Relaxed point defects in Hg3CdTe4 (P-43m)

Each is one defect in a periodic cell, named by the atoms that it adds and removes. Nearby atoms may have rearranged, and its site needn't be the most stable one. Unless it was free, the lattice is the bulk crystal's, which may come from another functional.

One interstitial F atom (Cd6FHg18Te24, charge +1), loosely relaxed in HSE06:
49
Lattice="6.5247 -6.5247 6.5247 6.5247 -6.5247 -6.5247 6.5247 13.0494 0" pbc="T T T"
F 7.088 -5.567 -5.255
Te 11.343 4.811 -4.871
Te 11.393 -1.673 -4.845
Te 8.167 1.601 -4.846
Te 8.554 -4.441 -4.516
Hg 13.1 3.285 -3.279
Hg 9.801 6.57 -3.29
Hg 13.116 -3.217 -3.214
Hg 9.859 0.055 -3.227
Hg 6.597 3.304 -3.25
Hg 9.951 -6.572 -3.127
Hg 6.483 -2.987 -2.99
Te 1.692 -1.66 -1.664
Te 4.948 1.604 -1.677
Te 8.179 -8.132 -1.629
Te 4.942 -4.893 -1.634
Te 14.722 -1.597 -1.608
Te 11.483 1.666 -1.612
Te 8.196 4.929 -1.614
Te 11.518 -4.86 -1.549
Te 8.248 -1.49 -1.47
Hg 3.367 3.355 -0.245
Hg 9.847 -3.262 0.048
Hg 16.263 -3.339 -0.016
Cd 13.058 -0.011 0.008
Hg 16.304 3.232 -0.006
Hg 9.82 3.278 -0.02
Cd 6.485 6.478 0
Cd 13.058 6.512 0.018
Hg 9.795 9.727 0.002
Cd 13.095 -6.556 0.066
Cd 6.512 0.083 0.101
Te 11.437 -8.19 1.635
Te 8.173 -4.892 1.616
Te 4.882 -1.632 1.619
Te 14.682 1.632 1.622
Te 11.441 4.888 1.643
Te 8.116 8.145 1.595
Te 11.459 -1.619 1.667
Te 8.182 1.698 1.655
Hg 9.801 -6.518 3.206
Hg 6.554 -3.256 3.212
Hg 9.816 0.043 3.221
Hg 9.757 6.533 3.183
Hg 13.068 3.243 3.263
Te 8.141 -1.587 4.842
Te 11.375 8.193 4.804
Te 11.43 1.623 4.9
Cd 12.661 6.145 6.146

One interstitial F atom (Cd6FHg18Te24, atomic moments summing to 0.7 μB), relaxed in HSE06:
49
Lattice="6.5247 -6.5247 6.5247 6.5247 -6.5247 -6.5247 6.5247 13.0494 0" pbc="T T T"
Cd 13.017 6.499 -6.511
Te 8.095 -4.902 -4.887
Te 11.373 -1.596 -4.879
Te 11.389 4.847 -4.91
Hg 9.89 -6.47 -3.367
Hg 13.069 3.255 -3.287
Hg 9.744 6.475 -3.302
Hg 6.551 -3.229 -3.219
Hg 9.706 -0.048 -3.203
Te 4.85 1.631 -1.774
Te 8.16 -8.14 -1.689
Te 14.616 -1.683 -1.695
Te 11.426 1.618 -1.671
Te 11.396 8.108 -1.683
Te 11.38 -4.895 -1.568
Te 8.119 4.866 -1.642
Te 8.02 -1.538 -1.526
Hg 16.277 -3.252 -0.082
Hg 16.26 3.248 -0.076
Hg 9.831 3.272 -0.062
Cd 13.034 6.495 -0.052
Hg 9.759 9.714 -0.066
Cd 13.032 -6.55 0.016
Hg 9.713 -3.207 -0.025
Cd 13.056 -0.014 -0.045
Cd 6.501 6.51 0.008
Hg 3.335 3.158 0.051
Cd 6.266 0.23 0.247
F 4.975 1.543 1.548
Te 11.395 -8.222 1.598
Te 8.123 -4.917 1.588
Te 14.699 -4.911 1.597
Te 4.849 -1.793 1.641
Te 11.412 -1.622 1.595
Te 8.299 1.642 1.641
Te 14.669 1.615 1.606
Te 11.422 4.894 1.618
Te 8.151 8.12 1.621
Hg 6.405 3.093 3.124
Hg 9.758 -6.572 3.177
Hg 13.046 -3.282 3.176
Hg 13.051 3.254 3.236
Hg 6.545 -3.308 3.294
Hg 9.795 -0.056 3.313
Hg 9.755 6.473 3.257
Te 8.15 -1.67 4.92
Te 11.437 1.625 4.889
Te 14.667 4.887 4.885
Te 11.389 8.1 4.889

One interstitial F atom (Cd6FHg18Te24, charge -1), relaxed in HSE06:
49
Lattice="6.5247 -6.5247 6.5247 6.5247 -6.5247 -6.5247 6.5247 13.0494 0" pbc="T T T"
Cd 13.019 6.496 -6.501
Te 8.102 -4.905 -4.891
Te 11.374 -1.598 -4.888
Te 11.393 4.844 -4.902
Hg 9.886 -6.48 -3.374
Hg 13.069 3.248 -3.265
Hg 9.748 6.476 -3.287
Hg 6.57 -3.24 -3.228
Hg 9.705 -0.068 -3.215
Te 4.851 1.63 -1.774
Te 8.16 -8.135 -1.675
Te 14.601 -1.687 -1.683
Te 11.414 1.611 -1.667
Te 11.401 8.115 -1.679
Te 11.383 -4.896 -1.581
Te 8.112 4.862 -1.647
Te 7.999 -1.521 -1.529
Hg 16.271 -3.25 -0.071
Hg 9.708 -3.203 -0.074
Hg 9.828 3.276 -0.052
Hg 16.271 3.254 -0.064
Hg 9.762 9.718 -0.056
Cd 13.027 -6.544 -0.005
Cd 13.052 -0.01 -0.034
Hg 3.332 3.162 0.031
Cd 6.505 6.509 0.012
Cd 13.033 6.503 -0.037
Cd 6.262 0.231 0.246
F 4.963 1.549 1.533
Te 11.41 -8.216 1.603
Te 8.133 -4.909 1.584
Te 14.696 -4.922 1.598
Te 4.858 -1.791 1.645
Te 11.402 -1.627 1.589
Te 8.295 1.632 1.638
Te 14.669 1.617 1.611
Te 11.418 4.9 1.624
Te 8.152 8.118 1.626
Hg 6.414 3.098 3.104
Hg 9.767 -6.565 3.166
Hg 13.035 -3.288 3.161
Hg 13.05 3.257 3.244
Hg 6.551 -3.316 3.29
Hg 9.798 -0.058 3.305
Hg 9.748 6.469 3.291
Te 8.152 -1.668 4.921
Te 11.434 1.623 4.892
Te 14.672 4.893 4.885
Te 11.4 8.103 4.897
